Relaxed structures: In0.875Ga0.125As0.4375P0.5625/In0.875Ga0.125P on InP(001)

Each layer is strained to the substrate's lattice, and an alloy is one quasirandom cell.

A superlattice of the two layers (As11Ga5In43P37), relaxed in r2SCAN:
96
Lattice="8.3226 0 0 0 8.3226 0 0 0 35.1488" pbc="T T T"
In 4.195 0.014 0.69
In 8.287 0.003 0.661
In 0.008 4.167 0.802
In 4.157 4.154 0.759
As 2.076 0.003 2.194
P 6.244 0.012 2.179
P 6.218 4.157 2.246
P 2.108 4.17 2.263
In 2.106 2.1 3.734
In 6.217 2.059 3.696
In 2.144 6.235 3.749
In 6.188 6.271 3.672
As 8.317 2.086 5.241
As 8.302 6.236 5.185
As 4.166 1.981 5.334
P 4.192 6.341 5.264
In 4.188 4.232 6.711
Ga 4.193 8.24 6.71
In 8.297 4.185 6.771
In 8.299 8.297 6.756
P 6.127 8.298 8.103
P 6.225 4.173 8.205
As 2.192 8.203 8.187
As 2.098 4.273 8.289
In 6.172 2.052 9.587
In 6.224 6.26 9.637
In 2.141 2.048 9.67
Ga 2.103 6.266 9.719
P 0.082 6.271 11.023
P 4.184 2.077 11.15
As 8.293 2.05 11.12
P 4.082 6.243 11.052
In 0.01 4.233 12.569
In 4.152 4.187 12.559
In 8.294 8.246 12.634
In 4.187 8.293 12.555
P 2.089 4.185 14.042
P 6.233 4.204 14.022
As 2.116 8.298 14.126
P 6.204 8.275 14.096
In 6.214 2.107 15.476
In 2.104 2.154 15.556
In 2.158 6.166 15.628
In 6.166 6.207 15.591
As 8.299 2.089 17.034
As 4.181 2.195 17.132
As 8.315 6.23 17.064
P 4.17 6.119 17.184
In 4.159 8.291 18.55
In 0.002 0.007 18.586
Ga 4.17 4.187 18.587
In 8.311 4.151 18.609
P 2.09 0.014 20.029
P 6.232 0.003 20.017
P 2.187 4.152 19.951
P 6.132 4.163 19.96
In 2.098 6.225 21.442
In 6.222 6.231 21.447
In 2.109 2.101 21.49
In 6.213 2.096 21.455
P 8.302 2.089 22.922
P 4.16 6.245 22.917
P 8.321 6.234 22.885
P 4.182 2.08 22.971
In 4.184 4.187 24.393
In 8.297 4.181 24.378
In 4.181 8.3 24.4
In 8.297 8.302 24.387
P 2.085 0.002 25.825
P 2.077 4.163 25.797
P 6.243 4.266 25.889
P 6.229 8.219 25.916
In 2.103 2.098 27.262
In 6.224 2.096 27.26
In 2.098 6.229 27.261
Ga 6.227 6.224 27.262
P 8.221 6.247 28.579
P 0.001 2.076 28.672
P 4.263 6.152 28.664
P 4.165 2.179 28.756
Ga 4.186 4.186 30.06
In 8.309 4.187 30.065
In 4.186 8.305 30.088
In 8.299 8.298 30.083
P 2.188 4.192 31.402
P 6.143 4.169 31.433
P 2.078 8.305 31.514
P 6.246 0.001 31.567
In 2.096 2.117 32.91
In 6.231 2.128 32.954
In 2.102 6.216 32.957
In 6.224 6.203 32.96
P 0.011 2.133 34.397
P 4.154 2.105 34.407
P 4.165 6.225 34.437
P 8.322 6.197 34.405
